Relaxed structures from a DFT study of the aqueous cleavage of the Si-N bond of Si(SiH3)(NH2)2-NHSiH3 (a cluster model of silicon-rich nitride) by H3PO4; 3 further explicit waters

They can include metastable forms and fragments. Learned potentials proposed many of the starting structures.

The reactants' complex (20 H, 3 N, 7 O, 1 P and 3 Si atoms, singlet), relaxed in B3LYP-D4 in a continuum of water:
34
pbc="F F F"
N -1.603 0.146 0.885
Si -1.288 -0.842 -0.628
N -1.756 0.305 -1.843
Si -2.558 -2.807 -0.456
N 0.386 -1.118 -0.743
Si 1.329 -2.539 -0.411
O 2.152 3.008 -0.721
P 0.657 2.982 -0.634
O 0.205 4.53 -0.712
O 0.06 2.337 -1.962
O 0.029 2.335 0.578
O 1.712 0.749 2.108
O -0.043 -1.197 2.813
O 3.562 0.807 0.008
H -1.08 1.058 0.805
H -1.215 -0.343 1.725
H -0.212 -1.111 3.763
H -1.679 -0.029 -2.807
H -2.252 -3.696 -1.604
H -2.291 -3.52 0.818
H -3.991 -2.414 -0.505
H 3.061 1.595 -0.327
H 0.377 -3.639 -0.132
H 2.169 -2.892 -1.583
H 2.224 -2.351 0.756
H -0.756 4.659 -0.64
H 0.939 -0.286 -0.973
H 1.104 1.354 1.623
H 2.415 0.571 1.446
H -2.592 0.359 1.063
H -2.682 0.725 -1.731
H 0.681 -0.546 2.615
H -0.648 1.622 -1.856
H 3.586 0.187 -0.735

The products' complex (20 H, 3 N, 7 O, 1 P and 3 Si atoms, singlet), relaxed in B3LYP-D4 in a continuum of water:
34
pbc="F F F"
N 3.183 -0.569 -1.813
Si 1.891 -0.603 -0.728
N 2.509 -0.988 0.973
Si 0.29 -2.203 -1.312
N -2.958 -0.161 -0.485
Si -4.31 0.699 0.364
O 1.326 0.921 -0.548
P 0.106 1.553 0.362
O 0.791 2.274 1.506
O -0.67 2.449 -0.581
O -0.696 0.323 0.819
O -1.975 1.376 -2.637
O 3.259 1.477 2.14
O 0.235 -1.321 2.679
H -3.13 -1.164 -0.625
H 3.91 0.144 -1.789
H 2.983 -0.148 1.388
H 3.175 -1.77 0.985
H 0.938 -3.288 -2.094
H -0.74 -1.549 -2.156
H -0.347 -2.787 -0.107
H 2.354 1.836 1.91
H -5.523 0.531 -0.46
H -4.442 0.06 1.687
H -3.886 2.108 0.458
H -2.037 -0.046 0.065
H -2.74 0.263 -1.42
H -1.346 0.881 -3.184
H -1.422 1.799 -1.918
H 3.469 -1.394 -2.335
H 1.739 -1.223 1.645
H 3.884 2.023 1.64
H -0.194 -0.663 2.064
H 0.375 -0.841 3.509

An intermediate (20 H, 3 N, 7 O, 1 P and 3 Si atoms, singlet), relaxed in B3LYP-D4 in a continuum of water:
34
pbc="F F F"
N -0.141 2.08 -1.08
Si 0.181 0.107 -0.955
N 0.354 -1.871 -0.725
Si -0.003 -0.123 -3.291
N 1.688 0.397 -0.168
Si 2.961 -0.621 0.426
O -1.259 0.042 -0.104
P -1.901 -0.434 1.277
O -2.88 -1.534 0.987
O -2.405 0.793 1.989
O -0.677 -1.082 2.079
O 0.912 0.753 3.169
O -2.341 -2.846 -1.331
O -0.494 2.685 1.797
H 0.58 2.602 -1.588
H -0.208 2.479 -0.126
H 0.423 -2.149 0.262
H 1.13 -2.314 -1.227
H 0.719 0.983 -3.977
H 0.556 -1.415 -3.77
H -1.431 -0.057 -3.71
H -2.731 -2.335 -2.055
H 3.565 -1.439 -0.66
H 2.482 -1.571 1.461
H 3.999 0.262 1.005
H 1.923 1.382 -0.052
H -0.066 -0.412 2.513
H 0.518 1.558 2.752
H 0.736 0.852 4.117
H -1.035 2.288 -1.536
H -0.518 -2.316 -1.069
H -2.614 -2.368 -0.505
H -0.733 3.53 2.205
H -1.291 2.095 1.892

An intermediate (20 H, 3 N, 7 O, 1 P and 3 Si atoms, singlet), relaxed in B3LYP-D4 in a continuum of water:
34
pbc="F F F"
N -0.078 -0.345 -2.189
Si -0.5 -0.626 -0.303
N -2.048 0.371 -0.567
Si -0.759 -2.949 -0.556
N -0.915 -0.615 1.654
Si 0.409 -1.33 2.66
O 3.139 0.877 -0.719
P 1.814 1.443 -0.239
O 1.028 2.175 -1.326
O 1.892 2.205 1.074
O 0.898 0.117 0.123
O -0.537 2.225 2.182
O -1.333 3.018 -0.385
O 2.685 -1.232 -2.334
H 0.826 -0.807 -2.412
H -0.775 -0.655 -2.874
H -1.844 1.42 -0.525
H -2.484 0.204 -1.483
H 0.542 -3.554 -0.937
H -1.736 -3.183 -1.651
H -1.257 -3.575 0.694
H -0.433 2.831 -0.776
H -0.229 -1.982 3.823
H 1.303 -0.239 3.08
H 1.109 -2.332 1.83
H -1.821 -1.048 1.873
H -0.991 0.388 1.934
H -0.535 2.641 3.056
H 0.411 2.253 1.856
H 0.105 0.664 -2.333
H -2.781 0.199 0.131
H -1.174 2.974 0.582
H 3.141 -1.087 -3.176
H 2.928 -0.448 -1.767

An intermediate (20 H, 3 N, 7 O, 1 P and 3 Si atoms, singlet), relaxed in B3LYP-D4 in a continuum of water:
34
pbc="F F F"
N -0.168 -0.438 -2.265
Si -0.621 -0.633 -0.353
N -2.076 0.277 -0.599
Si -0.601 -2.982 -0.504
N -0.977 -0.627 1.645
Si 0.347 -1.305 2.664
O 3.057 0.89 -0.794
P 1.783 1.367 -0.161
O 1.019 2.267 -1.243
O 1.876 2.092 1.153
O 0.822 0.109 0.05
O -0.567 2.26 2.288
O -1.332 3.028 -0.266
O 2.634 -1.211 -2.458
H 0.778 -0.818 -2.465
H -0.83 -0.89 -2.904
H -1.7 2.127 -0.443
H -2.489 0.293 -1.53
H 0.768 -3.519 -0.72
H -1.435 -3.384 -1.671
H -1.171 -3.615 0.715
H 0.161 2.664 -0.898
H -0.275 -1.963 3.833
H 1.219 -0.195 3.082
H 1.085 -2.298 1.858
H -1.874 -1.082 1.853
H -1.09 0.369 1.913
H -0.56 2.693 3.154
H 0.381 2.228 1.987
H -0.129 0.553 -2.532
H -2.818 0.223 0.097
H -1.15 2.988 0.699
H 3.066 -1.028 -3.305
H 2.865 -0.44 -1.878

An intermediate (20 H, 3 N, 7 O, 1 P and 3 Si atoms, singlet), relaxed in B3LYP-D4 in a continuum of water:
34
pbc="F F F"
N 1.416 -2.566 -1.742
Si 0.5 -0.918 -0.932
N -0.297 -1.996 0.195
Si -0.527 -0.431 -2.994
N 2.057 -0.212 -0.642
Si 2.391 1.346 0.031
O -1.491 2.579 0.703
P -1.51 1.094 0.573
O -2.835 0.639 -0.144
O -1.565 0.336 1.959
O -0.291 0.562 -0.207
O -0.034 3.65 2.737
O -3.026 -1.96 -0.375
O 0.199 1.119 3.698
H 2.032 -3.045 -1.075
H 1.995 -2.331 -2.554
H -0.513 -1.6 1.11
H 0.069 -2.938 0.323
H -0.233 0.98 -3.375
H -0.06 -1.289 -4.122
H -2.009 -0.563 -2.941
H -3.214 -2.217 -1.291
H 1.802 2.471 -0.738
H 3.872 1.502 -0.008
H 1.969 1.491 1.445
H 0.787 4.013 2.37
H 2.884 -0.734 -0.926
H -0.547 3.327 1.953
H 1.075 0.77 3.469
H 0.74 -3.266 -2.065
H -2.047 -2.127 -0.249
H -2.968 -0.362 -0.255
H 0.229 2.076 3.433
H -0.851 0.601 2.634

A reactant or product on its own (9 H, 2 N, 4 O, 1 P and 2 Si atoms, singlet), relaxed in B3LYP-D4 in a continuum of water:
18
pbc="F F F"
N -1.712 -1.108 1.385
Si -0.464 -0.351 0.561
N 1.111 -1.329 0.734
Si -0.05 1.842 1.262
O -0.671 -0.502 -1.069
P 0.329 -0.152 -2.305
O 1.713 -0.545 -1.889
O -0.288 -0.698 -3.543
O 0.321 1.462 -2.309
H -0.5 1.852 -2.655
H -2.102 -0.733 2.247
H 1.669 -1.098 1.566
H 1.686 -1.143 -0.12
H -0.163 1.915 2.74
H -1.057 2.729 0.632
H 1.316 2.235 0.841
H -2.075 -2.032 1.155
H 0.938 -2.343 0.766
